Relaxed structures: amorphous Sb52Ge8Te40

A learned potential made each cell by melting and quenching, and DFT then relaxed it at 0 K.

A cell of the glass, with its volume free (8 Ge, 52 Sb and 40 Te atoms), relaxed in r2SCAN+rVV10:
100
Lattice="14.8767 0 0 0 14.8767 0 0 0 14.8767" pbc="T T T"
Te 1.865 8.159 0.058
Te 1.113 12.275 0.35
Te 9.464 2.421 0.386
Te 0.25 1.901 0.601
Sb 10.013 10.382 0.706
Sb 10.59 14.727 0.827
Sb 6.626 2.472 1.069
Sb 11.133 7.492 1.292
Sb 6.686 12.46 1.306
Te 3.757 3.784 1.418
Sb 12.267 4.841 1.772
Te 7.389 5.538 2.23
Te 13.969 9.483 2.294
Te 3.857 14.5 2.295
Sb 5.5 7.882 2.388
Sb 13.029 1.652 2.565
Sb 0.007 5.346 2.738
Te 7.869 10.248 2.655
Te 3.825 10.481 2.692
Sb 11.859 11.389 2.844
Sb 2.164 1.889 2.925
Sb 3.33 6.02 3.23
Sb 6.215 0.714 3.44
Te 9.605 14.08 3.367
Te 14.528 14.21 3.484
Sb 9.493 7.434 3.673
Sb 1.058 10.949 3.952
Ge 9.291 3.418 4.209
Te 14.295 3.305 4.614
Sb 11.246 5.269 4.606
Sb 14.012 7.394 4.632
Sb 10.848 1.27 4.998
Sb 11.138 9.472 4.991
Te 4.442 2.326 5.141
Sb 5.375 5.028 5.118
Te 1.789 8.399 5.085
Te 6.664 12.527 5.105
Sb 4.724 10.49 5.415
Te 6.616 8.306 5.672
Te 2.834 13.478 5.837
Sb 13.124 13.831 5.913
Sb 9.533 11.275 6.441
Te 8.144 4.188 6.528
Te 14.226 11.24 6.453
Ge 5.252 13.779 6.964
Te 9.349 0.219 7.2
Sb 0.077 5.887 7.232
Sb 11.618 7.192 7.296
Sb 0.149 0.588 7.419
Sb 11.917 3.1 7.503
Ge 4.123 5.45 7.521
Ge 6.085 1.138 7.901
Te 2.005 3.926 7.875
Sb 2.063 11.681 7.936
Sb 7.775 9.663 8.072
Sb 3.865 7.955 8.397
Ge 11.422 11.75 8.407
Sb 1.028 8.273 8.561
Sb 9.36 2.7 8.664
Te 9.195 7.29 8.832
Te 4.996 11.876 8.787
Te 3.646 1.062 9.115
Ge 13.049 1.264 9.059
Te 5.947 4.467 9.202
Sb 12.822 5.249 9.207
Te 12.646 9.349 9.184
Sb 1.203 13.892 9.593
Ge 11.607 14.151 9.709
Te 7.285 14.642 10.048
Te 9.555 11.402 10.4
Te 13.741 12.635 10.746
Te 14.223 2.702 10.972
Sb 14.797 7.32 11.075
Sb 10.619 8.877 11.135
Ge 5.107 13.403 11.065
Sb 4.112 7.486 11.219
Sb 4.283 2.785 11.311
Sb 6.841 6.313 11.273
Te 10.333 4.867 11.381
Te 3.015 10.234 11.416
Sb 2.047 5.47 11.56
Sb 7.025 2.018 11.918
Te 10.919 0.382 12.134
Te 6.61 11.353 12.218
Sb 12 3.132 12.807
Sb 0.621 9.617 12.752
Sb 13.807 14.671 12.82
Te 2.024 13.725 12.922
Te 5.999 4.747 13.426
Te 12.387 10.142 13.538
Te 7.919 8.369 13.602
Sb 3.194 1.305 13.754
Te 13.409 5.784 13.762
Sb 5.91 0.352 14.036
Sb 8.792 12.773 14.204
Sb 1.246 5.384 14.427
Sb 5.026 8.234 14.389
Sb 4.768 11.158 14.355
Sb 9.014 5.999 14.747
Sb 13.168 12.588 14.856

A cell of the glass, with its volume free (8 Ge, 52 Sb and 40 Te atoms), relaxed in r2SCAN+rVV10:
100
Lattice="14.9622 0 0 0 14.9622 0 0 0 14.9622" pbc="T T T"
Te 12.612 0.002 0.238
Sb 7.049 8.318 0.34
Sb 6.098 0.576 0.411
Te 1.29 11.875 0.39
Te 5.136 3.23 0.798
Te 14.847 7.971 1.383
Te 8.242 12.613 1.371
Sb 2.615 6.932 1.535
Te 12.887 4.006 1.667
Te 1.154 1.353 1.761
Sb 9.392 10.018 1.775
Sb 14.693 13.843 1.958
Te 4.764 10.771 2.172
Te 8.996 1.616 2.386
Sb 7.732 4.707 2.387
Te 5.924 6.941 2.565
Te 12.025 11.182 2.568
Sb 0.495 10.388 2.736
Sb 10.564 13.838 2.69
Te 11.219 7.451 3.057
Sb 5.26 14.635 3.064
Sb 3.945 2.267 3.271
Te 1.866 4.903 3.483
Sb 2.97 9.082 3.482
Sb 14.072 5.849 3.564
Sb 11.162 3.183 4.054
Sb 8.158 9.179 4.326
Te 12.863 0.192 4.451
Te 1.867 13.299 4.525
Sb 7.354 1.007 4.59
Sb 9.57 5.627 4.569
Sb 6.2 11.267 4.571
Te 6.281 3.712 4.724
Sb 12.168 9.338 5.026
Sb 0.731 0.871 5.433
Te 9.454 13.339 5.38
Te 13.745 3.678 5.539
Te 4.978 6.969 5.888
Te 0.682 7.565 6.056
Sb 9.803 10.547 6.236
Sb 4.427 9.685 6.348
Sb 1.168 11.39 6.516
Sb 4.554 13.955 6.462
Te 3.525 1.627 6.688
Te 9.909 2.311 6.716
Ge 11.379 14.897 6.756
Sb 1.405 4.952 6.888
Sb 13.528 12.567 7.147
Te 11.534 7.19 7.208
Ge 14.944 14.729 7.789
Sb 11.945 4.144 7.954
Te 8.052 5.94 8.019
Ge 3.748 6.06 8.049
Te 6.875 14.216 8.168
Sb 13.958 7.964 8.435
Ge 8.733 8.504 8.421
Te 6.369 10.112 8.436
Sb 3.103 12.408 8.504
Sb 6.258 2.63 8.755
Te 13.517 1.723 8.912
Te 2.738 8.233 9.22
Te 14.641 5.32 9.254
Ge 1.723 14.456 9.519
Te 11.012 10.756 9.606
Sb 5.816 5.366 9.748
Ge 13.392 11.79 9.706
Sb 2.354 2.101 10.053
Sb 9.844 14.885 10.207
Sb 8.628 2.537 10.441
Sb 10.337 4.907 10.544
Sb 5.416 13.832 10.534
Sb 5.133 8.626 10.688
Sb 0.657 10.808 10.798
Ge 12.078 1.152 11.14
Sb 4.986 1.654 11.193
Te 8.538 8.465 11.195
Sb 13.109 13.684 11.52
Sb 7.602 12.201 11.551
Te 12.902 7.737 11.793
Te 3.424 4.754 11.925
Sb 1.397 6.718 11.951
Sb 0.967 13.611 11.964
Sb 3.79 10.802 12.081
Sb 10.877 9.674 12.209
Te 0.661 1.716 12.317
Sb 7.743 5.617 12.368
Sb 12.125 3.813 12.57
Sb 9.139 14.222 12.954
Sb 7.561 2.771 13.103
Sb 14.702 9.99 13.399
Te 5.258 6.71 13.577
Te 6.05 11.331 13.736
Sb 2.422 8.818 13.752
Sb 11.552 12.737 13.778
Te 3.785 14.607 13.971
Te 10.193 2.506 14.161
Te 0.376 5.164 14.204
Ge 2.521 2.019 14.358
Sb 12.59 6.032 14.432
Te 9.188 6.485 14.758

A cell of the glass, with its volume free (8 Ge, 52 Sb and 40 Te atoms), relaxed in r2SCAN+rVV10:
100
Lattice="14.9808 0 0 0 14.9808 0 0 0 14.9808" pbc="T T T"
Sb 0.642 14.178 0.092
Te 10.776 12.685 0.198
Sb 1.625 6.092 1.03
Sb 10.746 3.965 1.097
Sb 10.36 7.978 1.229
Sb 12.047 0.039 1.293
Te 7.212 9.224 1.258
Sb 9.462 1.404 1.62
Sb 11.968 10.458 1.558
Te 2.074 1.047 1.675
Te 13.445 3.286 1.789
Sb 5.217 7.309 2.141
Te 1.659 8.696 2.128
Te 0.169 12.306 2.162
Te 7.491 13.295 2.185
Sb 4.706 14.836 2.317
Te 6.721 2.897 2.872
Sb 7.479 5.644 2.919
Te 3.151 4.824 3.087
Ge 6.906 10.862 3.431
Sb 14.274 14.549 3.714
Sb 3.609 12.509 3.778
Te 10.783 7.027 3.855
Te 10.162 1.143 4.382
Te 9.493 11.056 4.357
Sb 1.172 3.22 4.462
Sb 13.212 8.667 4.516
Sb 11.93 3.518 4.726
Te 14.415 6.115 4.749
Sb 2.169 7.547 4.711
Te 4.936 8.954 5.031
Sb 1.841 14.249 5.217
Ge 8.048 3.227 5.253
Sb 3.45 1.676 5.433
Te 13.013 12.675 5.358
Sb 7.706 14.294 5.42
Te 6.192 5.354 5.47
Te 0.859 9.828 5.884
Sb 9.37 8.796 6.113
Te 5.423 12.343 6.084
Te 13.56 1.777 6.297
Ge 11.734 14.572 6.748
Te 6.713 1.487 6.902
Te 10.626 4.715 6.938
Sb 0.761 4.346 7.137
Sb 12.111 9.338 7.116
Sb 9.393 12.863 7.304
Ge 5.709 8.811 7.543
Te 2.817 6.242 7.616
Sb 7.36 6.621 7.723
Sb 1.745 12.92 7.783
Sb 4.291 14.254 7.985
Sb 9.867 2.219 8.107
Te 2.787 2.321 8.145
Te 7.891 10.43 8.178
Sb 13.257 6.94 8.301
Sb 0.976 8.285 8.397
Sb 0.406 0.382 8.737
Sb 6.038 4.3 8.9
Te 3.823 9.643 9.166
Te 12.703 13.98 9.238
Te 8.443 14.374 9.601
Te 14.58 10.606 10.195
Te 13.697 3.151 10.257
Sb 8.509 3.595 10.271
Te 10.284 5.852 10.347
Sb 11.548 1.36 10.365
Sb 5.255 13.23 10.53
Te 10.783 10.668 10.705
Te 6.905 7.845 10.832
Sb 13.244 8.167 10.926
Sb 5.799 1.006 11.329
Sb 4.692 5.49 11.269
Sb 2.555 12.552 11.337
Te 1.071 0.005 11.451
Te 2.514 3.658 11.567
Te 0.789 6.981 11.643
Ge 1.875 9.503 11.817
Sb 5.791 10.181 11.931
Sb 9.374 13.34 12.135
Ge 9.03 7.248 12.199
Sb 13.156 11.673 12.51
Sb 12.92 4.689 12.611
Sb 6.609 3.88 12.852
Ge 9.998 9.453 12.858
Sb 3.519 1.506 13.068
Sb 10.721 2.938 13.381
Sb 7.561 0.354 13.531
Sb 12.723 0.83 13.584
Sb 7.995 11.126 13.607
Te 3.968 9.142 13.873
Ge 12.235 9.579 14.044
Te 0.519 10.518 14.034
Sb 14.63 2.92 14.218
Te 8.135 5.865 14.265
Sb 2.719 12.336 14.254
Sb 4.178 6.304 14.562
Sb 5.833 13.424 14.883
Te 4.863 3.191 14.965
Te 12.936 7.202 14.969

A cell of the glass, with its volume free (8 Ge, 52 Sb and 40 Te atoms), relaxed in r2SCAN+rVV10:
100
Lattice="14.9615 0 0 0 14.9615 0 0 0 14.9615" pbc="T T T"
Sb 0.041 3.179 0.096
Sb 3.451 2.123 0.339
Te 0.392 5.979 0.483
Te 3.105 14.082 0.546
Te 3.704 5.394 0.814
Ge 11.102 11.68 0.824
Sb 14.023 12.568 0.834
Te 8.436 10.578 0.996
Sb 12.37 3.575 1.281
Sb 6.47 4.646 1.533
Te 12.235 8.672 1.498
Te 7.807 14.799 1.462
Sb 11.885 0.712 1.865
Sb 9.376 3.938 2.22
Te 5.094 11.133 2.183
Sb 5.4 2.15 2.457
Sb 9.564 8.297 2.493
Te 0.91 2.571 3.024
Te 0.637 10.039 2.961
Sb 14.525 6.824 3.217
Sb 3.981 8.036 3.248
Te 14.786 13.962 3.245
Ge 7.713 12.49 3.312
Sb 9.553 1.366 3.531
Te 10.546 12.678 3.607
Te 6.398 6.904 3.799
Sb 2.77 11.816 3.785
Sb 13.398 4.174 3.946
Te 10.587 5.606 4.076
Sb 3.395 3.156 4.338
Te 3.476 0.217 4.527
Te 2.061 6.139 4.619
Sb 10.441 10.041 4.745
Sb 13.679 11.804 4.72
Te 7.373 14.555 5.276
Te 3.991 9.904 5.57
Te 7.759 10.347 5.574
Te 6.945 3.375 5.768
Te 13.258 7.83 5.919
Sb 12.936 1.321 6.002
Sb 1.132 0.262 6.123
Sb 1.234 8.743 6.142
Sb 10.423 2.669 6.392
Te 12.44 13.61 6.931
Sb 5.092 14.176 6.882
Sb 9.81 6.816 7.011
Te 0.284 11.318 7.019
Sb 14.218 5.517 7.146
Sb 8.844 12.616 7.114
Ge 7.609 5.305 7.436
Sb 5.484 6.9 7.597
Sb 5.188 2.04 7.708
Sb 1.597 2.589 7.787
Sb 11.559 4.841 8.159
Sb 9.663 0.574 8.279
Sb 1.938 13.581 8.39
Sb 13.868 1.938 8.719
Te 10.663 10.578 8.698
Sb 1.161 7.311 8.761
Te 6.83 13.004 9.09
Ge 9.245 8.32 9.188
Te 4.199 5.185 9.39
Te 6.651 8.783 9.425
Sb 14.164 14.074 9.404
Sb 7.202 1.172 9.643
Te 2.927 1.052 9.807
Te 7.802 4.114 9.844
Sb 14.134 9.055 9.927
Sb 3.286 8.828 10.449
Sb 1.351 10.917 10.469
Sb 11.136 1.071 10.74
Sb 10.507 3.986 10.921
Sb 14.834 5.09 10.999
Sb 10.426 12.117 11.143
Te 10.271 7.248 11.296
Te 4.286 13.257 11.555
Te 7.878 11.15 11.891
Te 0.622 0.441 12.037
Te 2.211 3.933 12.087
Sb 5.953 6.068 12.084
Sb 8.877 0.366 12.449
Sb 14.45 7.59 12.383
Ge 2.128 7.908 12.681
Te 13.095 3.586 12.757
Sb 4.806 10.365 12.913
Ge 2.212 13.543 13.041
Te 5.233 1.792 13.143
Te 11.73 10.577 13.105
Ge 3.499 5.92 13.174
Sb 0.658 11.405 13.267
Sb 9.061 9.009 13.44
Te 9.096 3.007 13.548
Ge 6.59 3.955 13.805
Te 6.202 8.11 14.224
Te 13.612 14.941 14.259
Sb 12.185 6.285 14.639
Sb 2.552 9.714 14.602
Sb 5.579 12.679 14.671
Te 9.395 6.185 14.936
Sb 10.186 14.274 14.898

A cell of the glass, with its volume free (8 Ge, 52 Sb and 40 Te atoms), relaxed in r2SCAN+rVV10:
100
Lattice="14.8938 0 0 0 14.8938 0 0 0 14.8938" pbc="T T T"
Sb 6.006 9.073 0.313
Sb 5.123 4.514 0.432
Te 2.558 3.226 0.53
Te 6.175 12.995 0.528
Te 14.347 5.92 0.689
Sb 14.089 8.943 0.662
Sb 10.934 0.345 1.213
Sb 5.042 0.592 1.289
Sb 10.978 5.038 1.411
Ge 0.05 11.778 1.473
Sb 9.16 2.73 1.588
Te 3.849 7.725 1.619
Te 11.527 9.263 1.697
Sb 0.531 14.517 1.752
Ge 3.985 11.933 1.856
Ge 1.73 5.185 2.243
Sb 8.741 6.619 2.34
Te 9.646 13.135 2.68
Te 7.579 10.013 2.925
Sb 7.274 4.241 3.207
Sb 2.486 9.906 3.232
Te 2.984 14.105 3.228
Sb 12.208 12.088 3.303
Te 6.815 0.593 3.54
Te 13.362 0.017 3.626
Te 0.017 3.558 3.686
Te 0.143 8.096 3.955
Sb 12.224 5.386 4.077
Te 4.016 3.853 4.335
Sb 5.855 12.014 4.469
Sb 6.151 7.869 4.792
Sb 10.791 2.99 4.877
Te 0.548 11.817 4.941
Te 10.396 7.412 5.279
Sb 8.45 11.134 5.46
Sb 4.99 1.283 5.571
Sb 4.243 9.871 5.63
Sb 2.493 6.862 5.657
Sb 8.472 4.44 5.858
Te 11.577 11.088 5.907
Sb 1.669 4.032 5.967
Sb 9.146 0.159 6.201
Sb 14.166 9.624 6.248
Sb 0.902 0.473 6.964
Te 5.03 6.107 7
Sb 7.882 8.698 6.959
Sb 13.311 13.763 7.018
Te 13.78 6.091 7.111
Te 2.188 12.824 7.054
Te 5.469 13.514 7.125
Sb 7.275 2.136 7.157
Te 12.374 2.869 7.289
Ge 11.308 6.78 7.629
Sb 1.907 8.738 7.852
Sb 8.11 13.021 7.967
Sb 11.187 0.488 8.299
Te 5.907 10.009 8.576
Sb 10.088 4.655 8.786
Sb 13.944 11.848 9.125
Te 11.227 8.891 9.189
Sb 4.272 7.688 9.272
Te 5.109 3.19 9.53
Te 2.154 5.332 9.456
Sb 0.06 7.203 9.512
Sb 1.474 0.997 9.71
Te 7.912 6.331 9.912
Sb 4.623 0.427 10.015
Te 3.246 12.174 10.108
Sb 8.79 1.818 10.222
Te 14.22 2.858 10.328
Sb 11.468 12.393 10.547
Te 7.399 14.257 10.619
Sb 0.77 13.355 10.935
Te 11.862 5.034 11.016
Sb 12.647 0.169 11.096
Ge 9.486 8.137 11.086
Te 8.124 10.366 11.377
Te 0.717 9.784 11.578
Sb 3.175 3.607 11.676
Sb 7.647 3.914 11.986
Ge 10.509 1.323 12.208
Sb 4.794 9.343 12.53
Te 4.838 12.192 12.513
Sb 13.204 8.805 12.735
Te 4.259 0.963 12.813
Te 4.636 5.773 12.82
Ge 0.49 3.032 12.923
Ge 11.874 11.131 12.851
Te 0.25 5.729 12.957
Sb 10.376 3.849 13.149
Sb 14.408 0.103 13.508
Sb 10.198 7.796 13.747
Te 9.319 14.547 13.836
Sb 2.257 9.085 13.94
Sb 9.468 10.57 13.945
Sb 6.943 2.261 14.436
Sb 7.615 6.699 14.566
Te 2.121 11.901 14.619
Te 12.89 12.813 14.723
Te 13.295 2.407 14.758

A cell of the glass, with its volume free (8 Ge, 52 Sb and 40 Te atoms), relaxed in r2SCAN+rVV10:
100
Lattice="14.9233 0 0 0 14.9233 0 0 0 14.9233" pbc="T T T"
Sb 14.111 0.25 0.002
Te 9.419 9.143 0.411
Te 12.907 4.95 0.818
Te 7.844 13.262 0.779
Sb 6.406 8.992 0.871
Sb 11.891 12.999 0.936
Te 4.608 3.119 0.996
Sb 7.884 5.473 0.997
Ge 0.242 6.242 1.376
Te 10.589 0.641 1.606
Sb 3.337 0.629 1.876
Te 3.437 8.601 1.88
Sb 9.633 11.469 2.24
Sb 1.824 12.705 2.182
Sb 9.846 7.14 2.469
Sb 4.316 11.375 2.478
Ge 6.484 3.88 2.677
Sb 14.763 10.603 2.652
Sb 14.462 0.265 2.86
Te 1.645 4.73 3.064
Sb 12.315 2.107 3.4
Te 5.439 14.281 3.4
Sb 13.038 12.691 3.612
Te 7.596 1.752 3.729
Te 13.489 6.851 3.952
Sb 7.465 7.798 4.047
Sb 1.85 1.652 4.145
Te 11.381 9.893 4.447
Sb 5.206 5.418 4.465
Te 7.343 10.62 4.536
Te 9.455 3.809 4.57
Sb 9.5 13.858 4.603
Sb 1.652 7.719 4.693
Sb 14.384 4.427 5.067
Sb 2 13.905 5.35
Te 0.353 10.134 5.473
Te 4.422 2.867 5.603
Te 4.302 8.481 5.647
Sb 3.432 11.207 5.622
Sb 11.814 0.356 5.678
Ge 9.636 11.383 5.749
Sb 11.343 6.89 5.959
Sb 4.65 14.718 6.318
Sb 7.029 4.845 6.688
Te 8.214 7.439 6.823
Sb 7.947 0.162 6.896
Sb 10.047 2.248 6.958
Te 1.231 6.154 7.077
Sb 5.852 12.183 7.062
Te 0.158 1.775 7.186
Te 12.256 4.551 7.352
Sb 13.059 12.657 7.833
Te 12.568 8.593 7.951
Sb 0.777 13.952 8.021
Sb 2.692 3.178 8.073
Te 2.122 10.979 8.367
Te 9.379 11.032 8.356
Sb 3.511 7.711 8.46
Te 5.145 5.361 8.877
Ge 9.18 13.651 8.862
Te 3.874 0.795 9.195
Sb 13.969 6.379 9.286
Sb 11.632 14.714 9.335
Sb 6.797 1.938 9.408
Sb 4.532 11.847 9.656
Ge 10.509 8.162 9.751
Te 5.813 9.286 9.759
Te 9.312 3.532 9.908
Sb 13.872 1.931 10.092
Sb 13.752 11.477 10.422
Te 0.923 3.923 10.585
Sb 7.182 14.202 10.61
Sb 0.359 8.656 10.798
Te 2.625 6.808 11.141
Te 11.755 6.113 11.241
Sb 0.525 14.596 11.161
Sb 11.46 10.066 11.517
Sb 12.627 13.686 11.897
Ge 4.504 8.513 12.004
Te 5.833 3.35 12.13
Ge 8.303 4.384 12.147
Sb 2.493 1.632 12.286
Te 8.174 7.011 12.262
Te 7.873 11.039 12.326
Te 8.992 0.32 12.441
Te 12.262 2.272 12.571
Sb 13.22 8.083 12.801
Te 3.16 10.557 12.831
Te 4.472 14.595 13.322
Sb 14.246 4.119 13.388
Ge 9.55 12.759 13.592
Sb 5.825 6.936 13.819
Sb 6.588 1.451 14.141
Te 2.12 5.704 14.344
Te 13.896 11.052 14.308
Sb 1.038 12.972 14.29
Sb 5.731 11.506 14.367
Te 9.358 3.545 14.488
Sb 1.187 2.322 14.769
Sb 1.369 8.406 14.829
